Relaxed point defects in Ga2GeS (I-42d)

Each is one defect in a periodic cell, named by the atoms that it adds and removes. Nearby atoms may have rearranged, and its site needn't be the most stable one. Unless it was free, the lattice is the bulk crystal's, which may come from another functional.

Cl in place of one S atom (ClGa24Ge12S11, charge -1), relaxed in r2SCAN:
48
Lattice="2.7908 -8.3725 -5.6648 2.7908 8.3725 -5.6648 8.3725 -2.7908 5.6648" pbc="T T T"
Ge 5.572 -2.938 -8.684
Ga 7.131 -1.604 -7.483
Ga 3.955 1.607 -7.527
Ga 4.229 -4.018 -6.997
Cl 5.588 0.053 -6.762
Ge 8.327 -2.678 -5.686
S 5.63 -5.478 -5.58
S 5.572 5.509 -5.643
Ge 3.125 -2.368 -5.54
Ge 8.108 2.479 -5.465
Ga 9.753 -1.246 -4.369
Ga 4.159 -6.925 -4.288
Ga 12.598 -4.193 -4.308
Ga 4.19 3.998 -4.308
Ga 7.049 -4.055 -4.138
Ga 4.66 -0.882 -4.031
Ga 6.608 0.91 -4.025
S 5.662 -8.349 -2.975
Ge 2.801 -5.426 -2.979
S 11.064 -2.786 -3.049
Ge 8.456 -0.017 -2.761
S 11.165 2.78 -2.799
Ge 8.346 5.557 -2.798
Ge 8.382 -5.52 -2.735
Ge 2.778 -0.027 -2.728
S 5.552 2.766 -2.72
S 5.621 -2.802 -2.649
Ga 9.777 -9.778 -1.437
Ga 1.384 -1.419 -1.37
Ga 6.931 4.23 -1.361
Ga 6.912 -6.891 -1.35
Ga 4.192 -4.336 -1.324
Ga 9.85 -4.178 -1.342
Ga 7.104 -1.415 -1.32
Ga 4.123 1.4 -1.314
Ga 9.802 1.362 -1.339
S 8.48 -8.244 -0.035
Ge 11.159 -0.155 -0.026
Ge 0.012 0.022 -0.016
Ge 5.629 0.008 -0.015
S 8.349 2.792 0.008
S 8.314 -2.909 0.141
Ga 9.984 -6.676 1.319
Ga 4.281 -1.428 1.366
Ga 6.782 -4.353 1.472
Ga 9.774 -1.467 1.498
Ga 6.899 1.408 1.486
S 8.386 0.048 2.883

Cl in place of one S atom (ClGa24Ge12S11, atomic moments summing to 0.6 μB), loosely relaxed in r2SCAN:
48
Lattice="2.7908 -8.3725 -5.6648 2.7908 8.3725 -5.6648 8.3725 -2.7908 5.6648" pbc="T T T"
Ge 5.54 -2.849 -8.595
Ga 4.064 1.553 -7.369
Ga 7.041 -1.508 -7.307
Ga 4.179 -4.114 -7.049
Cl 5.749 0.232 -6.163
S 5.601 -5.545 -5.66
Ge 8.296 -2.751 -5.666
S 5.582 5.571 -5.65
Ge 2.891 -2.642 -5.63
Ge 8.373 2.75 -5.611
Ga 4.156 -6.937 -4.293
Ga 12.581 -4.182 -4.301
Ga 9.722 -1.347 -4.341
Ga 4.156 4.145 -4.312
Ga 7.011 -4.184 -4.196
Ga 4.367 -1.376 -4.132
Ga 7.159 1.53 -3.964
S 5.607 -8.34 -2.9
Ge 2.794 -5.483 -2.949
S 11.097 -2.788 -2.938
Ge 8.396 -5.574 -2.792
Ge 8.378 -0.115 -2.772
Ge 2.812 -0.047 -2.826
S 5.563 2.803 -2.792
S 11.146 2.801 -2.823
Ge 8.345 5.587 -2.81
S 5.567 -2.908 -2.689
Ga 9.775 -9.797 -1.432
Ga 6.98 -6.951 -1.395
Ga 9.79 -4.188 -1.386
Ga 1.399 -1.373 -1.405
Ga 4.165 1.342 -1.396
Ga 9.777 1.338 -1.408
Ga 6.948 4.247 -1.366
Ga 4.146 -4.296 -1.346
Ga 6.957 -1.43 -1.347
S 8.406 -8.346 -0.013
Ge 11.172 -0.073 -0.022
Ge 5.608 0.023 0.006
S 8.371 2.783 -0.031
S 8.378 -2.815 0.064
Ga 9.823 -6.835 1.349
Ga 6.919 -4.178 1.444
Ga 4.246 -1.388 1.396
Ga 6.962 1.413 1.44
Ga 9.815 -1.424 1.456
S 8.389 0.017 2.84
Ge 8.378 -2.775 5.651

Cl in place of one S atom (ClGa64Ge32S31, charge +1), relaxed in r2SCAN:
128
Lattice="11.1633 11.1633 0 -11.1633 11.1633 0 0 11.1633 11.3297" pbc="T T T"
Ge -5.583 5.581 -0.001
Ge 0.004 5.577 0
S -2.788 8.366 0.004
S 2.792 8.361 0.01
Ge -0.006 11.164 0.022
S 2.792 13.949 0.004
S -2.793 13.958 0.015
Ge -0.01 16.748 -0.001
Ga -1.375 4.193 1.405
Ga -4.225 6.974 1.416
Ga 1.351 6.978 1.422
Ga -6.933 9.753 1.394
Ga -1.373 9.769 1.432
Ga 4.214 9.773 1.425
Ga -9.799 12.553 1.373
Ga -4.224 12.555 1.422
Ga 1.363 12.561 1.426
Ga 6.92 12.573 1.388
Ga -6.945 15.353 1.417
Ga -1.359 15.354 1.426
Ga 4.215 15.357 1.42
Ga -4.227 18.142 1.415
Ga 1.365 18.134 1.398
Ga -1.378 20.944 1.37
Ge 0.033 2.804 2.795
S 2.784 5.578 2.833
Ge -0.004 8.376 2.836
Ge 5.577 8.373 2.831
S -8.355 11.17 2.801
S -2.8 11.162 2.839
S 2.784 11.159 2.836
S 8.338 11.154 2.801
Ge -5.585 13.958 2.831
Ge -0.006 13.952 2.836
Ge 5.574 13.957 2.829
S -2.797 16.745 2.834
S 2.782 16.749 2.831
S 8.366 16.736 2.831
Ge -0.049 19.521 2.784
Ge 5.579 19.534 2.831
Ga 1.539 20.754 4.068
Ga -1.542 23.884 4.085
Ga -1.398 7.013 4.244
Ga -4.185 9.728 4.244
Ga 4.18 12.597 4.244
Ga -9.779 15.334 4.25
Ga -4.186 15.313 4.249
Ga 1.395 15.311 4.24
Ga 6.96 15.324 4.246
Ga 1.392 9.733 4.252
Ga -6.962 12.592 4.26
Ga -1.394 12.592 4.255
Ga -6.98 18.176 4.25
Ga -1.392 18.159 4.252
Ga 4.199 18.161 4.251
Ga -4.206 20.9 4.259
Ge -8.372 13.968 5.649
Ge -2.793 8.37 5.661
Ge 2.79 8.373 5.663
S 0.004 11.157 5.665
Ge -2.792 13.955 5.663
Ge 2.786 13.955 5.66
Ge 8.343 13.963 5.685
S -11.162 16.741 5.664
S -5.58 16.74 5.662
S 0 16.738 5.659
S 5.582 16.737 5.669
Ge -2.803 19.521 5.651
Ge 2.809 19.522 5.68
S -5.586 22.321 5.667
Cl 0.008 22.293 5.69
S 5.584 22.322 5.665
Ga -1.432 9.768 7.071
Ga -4.151 12.565 7.083
Ga 1.425 12.56 7.075
Ga -1.437 15.348 7.08
Ga 4.144 15.345 7.076
Ga -7.009 15.36 7.078
Ga -9.732 18.146 7.083
Ga -4.164 18.131 7.083
Ga 1.417 18.127 7.069
Ga 7.008 18.146 7.08
Ga -7.02 20.928 7.083
Ga 4.165 20.942 7.075
Ga -4.182 23.712 7.084
Ga -1.437 26.532 7.069
Ga -1.541 20.822 7.222
Ga 1.529 23.841 7.229
Ge -2.791 11.164 8.486
Ge 2.784 11.166 8.49
S -0.006 13.955 8.487
S 5.573 13.951 8.499
Ge -8.375 16.747 8.496
Ge -2.796 16.744 8.497
Ge 2.787 16.747 8.491
Ge 8.363 16.75 8.498
S -5.584 19.534 8.496
S 0.001 19.513 8.518
S 5.573 19.533 8.494
S 11.155 19.53 8.49
Ge 2.8 22.295 8.533
Ge -2.814 22.361 8.536
S -0.024 25.137 8.52
S 5.567 25.113 8.492
Ga -1.399 12.533 9.893
Ga -4.193 15.383 9.909
Ga 1.392 15.382 9.904
Ga -6.973 18.102 9.908
Ga -1.406 18.09 9.929
Ga 4.18 18.104 9.91
Ga -9.767 20.954 9.896
Ga -4.194 20.954 9.93
Ga 6.977 20.971 9.901
Ga -6.981 23.68 9.907
Ga 4.189 23.698 9.925
Ga -4.187 26.549 9.916
Ga 1.402 26.56 9.93
Ga -1.396 29.271 9.906
Ga 1.388 20.957 9.952
Ga -1.399 23.698 9.951
Ge -0.001 11.165 11.297
S -2.789 13.949 11.323
S 2.799 13.952 11.32
Ge 5.578 16.747 11.327
S 8.364 19.529 11.319
Ge -5.582 22.332 11.328
Ge 5.575 22.317 11.323
S 2.791 30.688 11.323

Cl in place of one S atom (ClGa24Ge12S11, charge +1), relaxed in HSE06:
48
Lattice="2.7908 -8.3725 -5.6648 2.7908 8.3725 -5.6648 8.3725 -2.7908 5.6648" pbc="T T T"
Ge 5.541 -2.804 -8.556
Ga 7.127 -1.561 -7.281
Ga 4.058 1.555 -7.248
Ga 4.205 -4.171 -7.085
S 5.606 -5.567 -5.676
Ge 8.383 -2.784 -5.655
Cl 5.586 0.022 -5.611
Ga 4.176 -6.975 -4.295
Ga 12.579 -4.154 -4.28
Ga 9.741 -1.341 -4.297
Ga 4.178 4.204 -4.285
Ga 7.011 -4.185 -4.246
Ga 4.057 -1.487 -4.123
Ga 7.12 1.514 -4.1
S 5.613 -8.353 -2.885
Ge 2.841 -5.564 -2.879
S 11.127 -2.771 -2.889
Ge 8.384 -5.579 -2.835
S 5.588 -2.801 -2.813
Ge 2.784 0.032 -2.793
Ge 8.402 -0.027 -2.796
S 5.575 2.836 -2.821
Ga 9.784 -9.781 -1.447
Ga 6.99 -6.946 -1.416
Ga 4.182 -4.213 -1.401
Ga 9.766 -4.197 -1.426
Ga 1.389 -1.372 -1.41
Ga 6.986 -1.378 -1.395
Ga 4.214 1.382 -1.408
Ga 9.781 1.394 -1.415
Ga 7 4.231 -1.4
S 8.394 -8.36 -0.02
Ge 5.596 -5.569 -0.012
Ge 11.17 -5.577 -0.036
S 2.806 -2.781 -0.011
S 8.395 -2.786 0.002
Ge 5.607 0.017 -0.007
Ge 11.152 0.013 0.01
S 8.388 2.805 -0.011
Ga 9.802 -6.96 1.402
Ga 6.961 -4.174 1.412
Ga 4.253 -1.392 1.396
Ga 9.796 -1.397 1.422
Ga 6.964 1.416 1.408
S 8.38 -5.572 2.819
Ge 5.593 -2.79 2.827
S 8.381 0.019 2.816
Ge 8.371 -2.774 5.64

Cl in place of one S atom (ClGa24Ge12S11, atomic moments summing to 0.5 μB), relaxed in HSE06:
48
Lattice="2.7908 -8.3725 -5.6648 2.7908 8.3725 -5.6648 8.3725 -2.7908 5.6648" pbc="T T T"
Ge 5.545 -2.839 -8.57
Ga 4.048 1.559 -7.355
Ga 7.048 -1.491 -7.283
Ga 4.175 -4.128 -7.051
Cl 5.748 0.249 -6.148
S 5.598 -5.56 -5.66
Ge 8.311 -2.751 -5.662
S 5.585 5.577 -5.655
Ge 2.89 -2.653 -5.629
Ge 8.381 2.773 -5.614
Ga 4.154 -6.944 -4.284
Ga 12.579 -4.183 -4.288
Ga 9.73 -1.346 -4.327
Ga 4.16 4.172 -4.302
Ga 7.009 -4.188 -4.208
Ga 4.378 -1.39 -4.134
Ga 7.154 1.535 -3.979
S 5.605 -8.345 -2.891
Ge 2.788 -5.489 -2.94
S 11.102 -2.779 -2.936
Ge 8.398 -5.584 -2.809
Ge 2.81 -0.057 -2.834
Ge 8.373 -0.103 -2.772
S 5.555 2.814 -2.789
S 11.142 2.8 -2.822
Ge 8.359 5.582 -2.821
S 5.586 -2.934 -2.681
Ga 9.777 -9.79 -1.435
Ga 6.981 -6.944 -1.395
Ga 9.794 -4.203 -1.401
Ga 1.388 -1.371 -1.406
Ga 6.951 -1.446 -1.366
Ga 4.153 1.34 -1.4
Ga 9.759 1.355 -1.4
Ga 6.958 4.246 -1.373
Ga 4.144 -4.292 -1.345
S 8.395 -8.35 -0.02
S 8.389 -2.803 0.034
Ge 5.598 0.009 -0.007
Ge 11.169 -0.041 -0.015
S 8.359 2.789 -0.012
Ga 9.819 -6.841 1.353
Ga 6.952 -4.168 1.433
Ga 4.238 -1.387 1.407
Ga 9.822 -1.431 1.44
Ga 6.955 1.385 1.433
S 8.39 0.003 2.83
Ge 8.371 -2.778 5.655

Cl in place of one S atom (ClGa24Ge12S11, charge -1), relaxed in HSE06:
48
Lattice="2.7908 -8.3725 -5.6648 2.7908 8.3725 -5.6648 8.3725 -2.7908 5.6648" pbc="T T T"
Ge 5.578 -2.948 -8.689
Ga 7.134 -1.598 -7.487
Ga 3.958 1.6 -7.525
Ga 4.228 -4.01 -6.989
Cl 5.586 0.047 -6.772
Ge 2.797 -8.348 -5.676
Ge 8.323 -2.681 -5.683
S 5.623 -5.483 -5.58
S 5.579 5.517 -5.65
Ge 3.128 -2.354 -5.536
Ge 8.1 2.469 -5.458
Ga 9.752 -1.245 -4.372
Ga 4.158 -6.926 -4.277
Ga 12.592 -4.192 -4.297
Ga 4.206 3.995 -4.314
Ga 7.036 -4.058 -4.136
Ga 4.659 -0.883 -4.031
Ga 6.607 0.904 -4.029
S 5.665 -8.347 -2.969
Ge 2.798 -5.419 -2.972
S 11.055 -2.78 -3.046
Ge 8.461 -0.006 -2.763
S 11.16 2.782 -2.807
Ge 8.344 5.561 -2.802
Ge 8.38 -5.524 -2.737
S 5.613 -2.803 -2.651
Ge 2.779 -0.037 -2.732
S 5.556 2.761 -2.717
Ga 9.78 -9.772 -1.442
Ga 1.374 -1.418 -1.368
Ga 6.933 4.224 -1.359
Ga 6.917 -6.893 -1.338
Ga 4.197 -4.333 -1.317
Ga 9.844 -4.179 -1.342
Ga 7.111 -1.429 -1.337
Ga 4.119 1.4 -1.318
Ga 9.803 1.369 -1.332
S 8.485 -8.245 -0.034
Ge 11.162 -0.156 -0.024
Ge 5.639 0.004 -0.033
S 8.348 2.792 0.019
S 8.318 -2.908 0.138
Ga 9.986 -6.663 1.319
Ga 4.277 -1.418 1.36
Ga 6.779 -4.355 1.465
Ga 9.773 -1.472 1.497
Ga 6.902 1.396 1.491
S 8.392 0.057 2.887

Br in place of one S atom (BrGa24Ge12S11, charge -1), relaxed in r2SCAN:
48
Lattice="2.7908 -8.3725 -5.6648 2.7908 8.3725 -5.6648 8.3725 -2.7908 5.6648" pbc="T T T"
Ge 5.493 -2.852 -8.546
Ga 3.888 1.714 -7.482
Ga 7.014 -1.516 -7.276
Ga 4.112 -4.097 -6.978
Br 5.809 0.535 -6.239
S 5.599 -5.577 -5.644
Ge 8.272 -2.757 -5.639
Ge 8.391 2.757 -5.555
S 5.567 5.57 -5.647
Ge 3.004 -2.478 -5.518
Ga 4.124 -6.937 -4.29
Ga 12.576 -4.171 -4.289
Ga 9.698 -1.319 -4.346
Ga 4.135 4.187 -4.297
Ga 7.028 -4.238 -4.161
Ga 4.9 -1.316 -4.17
Ga 7.141 1.517 -3.951
Ge 2.744 -5.425 -3.009
S 11.052 -2.758 -2.968
Ge 2.911 -0.233 -2.977
S 5.595 -8.352 -2.897
Ge 8.43 -5.633 -2.79
Ge 8.326 -0.134 -2.753
S 5.526 2.801 -2.794
S 11.107 2.804 -2.815
Ge 8.336 5.576 -2.811
S 5.631 -3.098 -2.559
Ga 1.399 -1.337 -1.465
Ga 9.774 -9.799 -1.445
Ga 6.971 -6.95 -1.379
Ga 9.83 -4.256 -1.373
Ga 4.086 1.256 -1.446
Ga 9.684 1.365 -1.384
Ga 6.91 4.255 -1.378
Ga 4.107 -4.381 -1.3
Ga 6.937 -1.528 -1.348
S 8.411 -8.338 -0.024
S 8.403 -2.823 0.049
Ge 5.587 -0.021 -0.035
Ge 11.105 -0.003 -0.003
S 8.324 2.804 -0.001
Ga 9.851 -6.718 1.29
Ga 6.956 -4.149 1.44
Ga 4.232 -1.392 1.4
Ga 6.945 1.327 1.434
Ga 9.881 -1.489 1.471
S 8.401 -0.027 2.826
Ge 8.373 -2.789 5.638

Br in place of one S atom (BrGa64Ge32S31, charge +1), relaxed in r2SCAN:
128
Lattice="11.1633 11.1633 0 -11.1633 11.1633 0 0 11.1633 11.3297" pbc="T T T"
Ge 5.577 5.583 -0.001
S -2.797 8.368 0.006
S 2.788 8.363 0.006
Ge -5.585 11.17 0.006
Ge -0.007 11.163 0.027
S 2.786 13.946 0.006
S -2.796 13.953 0.009
Ge 5.578 16.746 0.001
Ga -1.374 4.204 1.394
Ga -4.221 6.969 1.419
Ga 1.357 6.976 1.421
Ga -6.929 9.752 1.397
Ga -1.373 9.763 1.432
Ga 4.216 9.771 1.418
Ga -9.801 12.55 1.38
Ga -4.219 12.555 1.424
Ga 1.366 12.557 1.43
Ga 6.923 12.574 1.392
Ga -6.948 15.347 1.413
Ga -1.359 15.349 1.421
Ga 4.213 15.356 1.417
Ga -4.223 18.14 1.415
Ga 1.369 18.126 1.394
Ga -1.373 20.939 1.372
Ge 0.028 2.818 2.786
Ge -0.002 8.373 2.839
Ge 5.579 8.374 2.83
S -8.346 11.167 2.799
S -2.796 11.156 2.839
S 2.793 11.156 2.836
S 8.343 11.151 2.798
Ge -5.587 13.958 2.831
Ge -0.004 13.954 2.837
Ge 5.576 13.963 2.83
S -8.376 16.736 2.833
S -2.789 16.743 2.833
S 2.786 16.744 2.832
S 8.373 16.734 2.835
Ge -0.038 19.515 2.781
Ge 5.581 19.531 2.834
Ga 1.553 20.744 4.061
Ga -1.564 23.913 4.06
Ga -1.399 7.013 4.25
Ga -4.187 9.728 4.248
Ga 4.184 12.598 4.244
Ga -4.185 15.314 4.246
Ga 1.397 15.314 4.245
Ga 6.954 15.336 4.25
Ga -6.979 18.176 4.247
Ga 1.394 9.735 4.252
Ga -6.961 12.588 4.262
Ga -1.397 12.592 4.253
Ga -9.782 15.335 4.252
Ga -1.387 18.159 4.25
Ga 4.207 18.151 4.251
Ga -4.206 20.905 4.258
Ge -8.351 13.99 5.647
Ge -2.815 19.509 5.649
Ge 2.791 8.373 5.664
S -0.004 11.156 5.663
S 5.573 11.159 5.666
Ge -2.794 13.957 5.665
Ge 2.79 13.956 5.663
Ge 8.338 13.976 5.682
S -5.581 16.741 5.652
S -0.005 16.735 5.661
S 5.579 16.737 5.678
S 11.161 16.743 5.665
Ge 2.82 19.513 5.675
Ge 8.371 19.536 5.666
Br 0 22.305 5.666
S 5.583 22.319 5.667
Ga -1.429 9.767 7.078
Ga -4.151 12.561 7.081
Ga 1.425 12.557 7.072
Ga -1.436 15.348 7.083
Ga 4.147 15.347 7.082
Ga -6.988 15.371 7.077
Ga -9.729 18.141 7.081
Ga -4.173 18.122 7.077
Ga 1.419 18.126 7.065
Ga 7.01 18.142 7.081
Ga -7.014 20.927 7.082
Ga 4.16 20.943 7.076
Ga -4.176 23.711 7.077
Ga -1.429 26.529 7.07
Ga -1.588 20.771 7.267
Ga 1.584 23.891 7.266
Ge -2.795 11.163 8.492
Ge 2.787 11.166 8.489
S -0.002 13.949 8.488
Ge -8.369 16.747 8.496
Ge -2.799 16.747 8.497
Ge 2.785 16.749 8.496
Ge 8.366 16.747 8.499
S -5.579 19.53 8.496
S 0.005 19.502 8.527
S 5.573 19.533 8.49
Ge 2.81 22.3 8.547
Ge -2.822 22.362 8.545
S -5.583 25.108 8.495
S -0.013 25.139 8.528
S 5.579 25.112 8.495
S -0.001 30.689 8.49
Ga -1.4 12.533 9.897
Ga -4.192 15.386 9.913
Ga 1.388 15.382 9.906
Ga -6.974 18.108 9.911
Ga -1.412 18.093 9.932
Ga 4.182 18.107 9.911
Ga -9.769 20.959 9.897
Ga -4.205 20.956 9.936
Ga 6.972 20.967 9.905
Ga -6.979 23.681 9.907
Ga -1.392 23.694 9.949
Ga 4.2 23.703 9.933
Ga -4.19 26.548 9.914
Ga 1.407 26.563 9.932
Ga -1.392 29.27 9.906
Ga 1.384 20.962 9.952
Ge -0.003 11.166 11.302
S -2.792 13.95 11.323
S 2.789 13.946 11.319
Ge 0.003 16.749 11.326
S 8.365 19.527 11.318
Ge 5.58 22.323 11.328
Ge -0.007 27.907 11.327
S 2.785 30.693 11.323

Br in place of one S atom (BrGa24Ge12S11, charge +1), relaxed in HSE06:
48
Lattice="2.7908 -8.3725 -5.6648 2.7908 8.3725 -5.6648 8.3725 -2.7908 5.6648" pbc="T T T"
Ge 5.54 -2.828 -8.551
Ga 7.125 -1.581 -7.282
Ga 4.018 1.559 -7.279
Ga 4.196 -4.186 -7.079
S 5.595 -5.585 -5.673
Ge 8.375 -2.807 -5.654
Br 5.595 0.005 -5.66
Ga 4.159 -6.981 -4.283
Ga 12.575 -4.173 -4.267
Ga 9.719 -1.357 -4.296
Ga 4.174 4.188 -4.283
Ga 7 -4.204 -4.246
Ga 4.001 -1.555 -4.073
Ga 7.164 1.555 -4.04
S 5.601 -8.361 -2.878
Ge 2.82 -5.561 -2.878
S 11.107 -2.788 -2.896
Ge 8.375 -5.591 -2.83
S 5.577 -2.824 -2.798
Ge 2.765 0.02 -2.782
Ge 8.41 -0.037 -2.776
S 5.571 2.834 -2.801
Ge 8.378 5.572 -2.83
Ga 9.775 -9.791 -1.439
Ga 6.98 -6.956 -1.408
Ga 4.165 -4.229 -1.384
Ga 9.755 -4.201 -1.424
Ga 1.37 -1.379 -1.396
Ga 6.972 -1.381 -1.391
Ga 4.207 1.364 -1.404
Ga 9.781 1.393 -1.397
Ga 7.001 4.218 -1.384
Ge 11.146 -11.156 -0.01
S 8.375 -8.376 -0.015
Ge 5.605 -5.563 -0.002
Ge 11.145 -5.597 -0.04
S 2.797 -2.787 -0.002
S 8.392 -2.785 0.003
Ge 5.596 0.004 0.003
Ge 11.148 0.007 0.011
S 8.381 2.791 0.003
Ga 9.779 -6.971 1.395
Ga 6.967 -4.165 1.413
Ga 4.242 -1.401 1.408
Ga 9.794 -1.405 1.421
Ga 6.956 1.402 1.416
S 8.37 -5.578 2.822
S 8.375 0.005 2.818

Br in place of one S atom (BrGa24Ge12S11, charge -1), relaxed in HSE06:
48
Lattice="2.7908 -8.3725 -5.6648 2.7908 8.3725 -5.6648 8.3725 -2.7908 5.6648" pbc="T T T"
Ge 5.488 -2.857 -8.539
Ga 3.894 1.693 -7.482
Ga 7.015 -1.509 -7.279
Ga 4.104 -4.099 -6.966
Br 5.831 0.546 -6.251
S 5.606 -5.577 -5.653
Ge 8.269 -2.754 -5.641
Ge 8.384 2.746 -5.558
S 5.574 5.573 -5.637
Ge 3.016 -2.458 -5.513
Ga 4.129 -6.925 -4.287
Ga 12.58 -4.181 -4.296
Ga 9.703 -1.331 -4.339
Ga 4.134 4.19 -4.299
Ga 7.021 -4.234 -4.169
Ga 4.933 -1.286 -4.184
Ga 7.131 1.515 -3.939
Ge 2.741 -5.422 -3.007
S 11.06 -2.779 -2.975
Ge 2.906 -0.248 -2.982
S 5.589 -8.347 -2.901
Ge 8.425 -5.634 -2.795
S 5.519 2.81 -2.792
S 11.11 2.803 -2.823
Ge 8.338 5.578 -2.809
Ge 8.333 -0.134 -2.75
S 5.615 -3.095 -2.571
Ga 1.395 -1.349 -1.457
Ga 4.081 1.256 -1.458
Ga 9.762 -9.788 -1.428
Ga 6.971 -6.954 -1.38
Ga 9.826 -4.255 -1.375
Ga 6.94 -1.539 -1.359
Ga 9.693 1.376 -1.379
Ga 6.912 4.251 -1.376
Ga 4.103 -4.377 -1.295
S 8.398 -8.332 -0.007
Ge 5.589 -0.021 -0.047
Ge 11.113 -0.008 -0.007
S 8.316 2.803 0.002
S 8.4 -2.836 0.055
Ga 9.854 -6.708 1.282
Ga 6.946 -4.158 1.441
Ga 4.231 -1.386 1.407
Ga 6.95 1.318 1.434
Ga 9.872 -1.491 1.469
S 8.4 -0.029 2.838
Ge 8.378 -2.781 5.642

Br in place of one S atom (BrGa24Ge12S11, atomic moments summing to 0.5 μB), relaxed in HSE06:
48
Lattice="2.7908 -8.3725 -5.6648 2.7908 8.3725 -5.6648 8.3725 -2.7908 5.6648" pbc="T T T"
Ge 5.536 -2.834 -8.564
Ga 7.115 -1.58 -7.276
Ga 4.027 1.544 -7.267
Ga 4.199 -4.184 -7.08
S 5.585 -5.591 -5.67
Ge 8.375 -2.804 -5.657
Br 5.606 0.015 -5.656
Ge 2.79 2.79 -5.653
Ga 4.147 -6.985 -4.283
Ga 12.566 -4.174 -4.261
Ga 9.718 -1.346 -4.291
Ga 4.184 4.191 -4.278
Ga 7.001 -4.2 -4.244
Ga 4.025 -1.542 -4.097
Ga 7.184 1.588 -4.001
S 5.597 -8.369 -2.884
Ge 2.8 -5.563 -2.888
S 11.1 -2.786 -2.902
Ge 8.368 -5.598 -2.832
S 5.569 -2.833 -2.795
Ge 2.768 0.006 -2.795
Ge 8.414 -0.026 -2.769
S 5.574 2.839 -2.785
Ge 8.372 5.567 -2.832
Ga 9.772 -9.793 -1.441
Ga 6.982 -6.96 -1.406
Ga 4.16 -4.239 -1.389
Ga 9.755 -4.198 -1.43
Ga 1.38 -1.376 -1.395
Ga 6.976 -1.382 -1.394
Ga 4.201 1.364 -1.409
Ga 9.798 1.395 -1.384
Ga 7.011 4.222 -1.368
S 8.375 -8.373 -0.02
Ge 5.6 -5.571 -0.004
Ge 11.144 -5.594 -0.049
S 2.799 -2.786 -0.008
S 8.388 -2.791 0.006
Ge 5.587 -0.002 -0.005
S 8.375 2.782 0.002
Ge 11.136 5.577 -0.015
Ga 9.786 -6.951 1.394
Ga 6.964 -4.167 1.411
Ga 4.242 -1.396 1.413
Ga 9.799 -1.403 1.42
Ga 6.951 1.397 1.413
S 8.371 -5.575 2.818
S 8.371 -0.001 2.815

Bi in place of one Ge atom (BiGa24Ge11S12, charge -1), loosely relaxed in r2SCAN:
48
Lattice="2.7908 -8.3725 -5.6648 2.7908 8.3725 -5.6648 8.3725 -2.7908 5.6648" pbc="T T T"
Ge 5.525 2.664 -8.603
Ge 5.546 -2.789 -8.549
S 8.444 -0.162 -8.361
Ga 4.143 -4.141 -7.166
Ga 6.953 -1.501 -7.072
Ga 4.144 1.411 -7.094
S 5.648 -5.454 -5.891
S 5.566 -0.023 -5.688
S 11.138 -0.004 -5.654
Ge 8.353 -2.813 -5.647
S 5.595 5.561 -5.623
Bi 3.055 -8.003 -5.34
Ga 4.149 -1.411 -4.27
Ga 9.713 -1.394 -4.268
Ga 7.011 1.38 -4.286
Ga 4.134 4.185 -4.269
Ga 7.035 -4.207 -4.219
Ga 12.531 -4.179 -4.249
Ga 5.152 -6.155 -3.436
Ge 2.763 -0.053 -2.851
S 5.566 2.78 -2.881
S 11.113 2.763 -2.877
Ge 8.407 -5.603 -2.829
S 5.562 -2.794 -2.836
S 11.098 -2.797 -2.818
Ge 8.342 -0.02 -2.842
Ge 8.382 5.538 -2.833
Ga 4.148 1.369 -1.464
Ga 9.728 -9.764 -1.45
Ga 6.997 -6.975 -1.404
Ga 4.079 -4.259 -1.445
Ga 9.769 -4.233 -1.398
Ga 1.365 -1.421 -1.4
Ga 6.925 -1.362 -1.426
Ga 9.753 1.339 -1.444
Ga 6.936 4.214 -1.434
Ge 5.561 -5.586 -0.055
Ge 11.161 -5.606 -0.005
S 8.348 -2.798 -0.03
Ge 5.533 0.013 -0.014
Ge 11.145 -0.013 -0.009
S 8.363 2.799 -0.043
Ga 9.79 -6.989 1.425
Ga 6.921 -4.205 1.38
Ga 9.79 -1.427 1.403
Ga 6.939 1.403 1.372
Ga 4.234 -1.412 1.455
S 8.341 -0.002 2.764
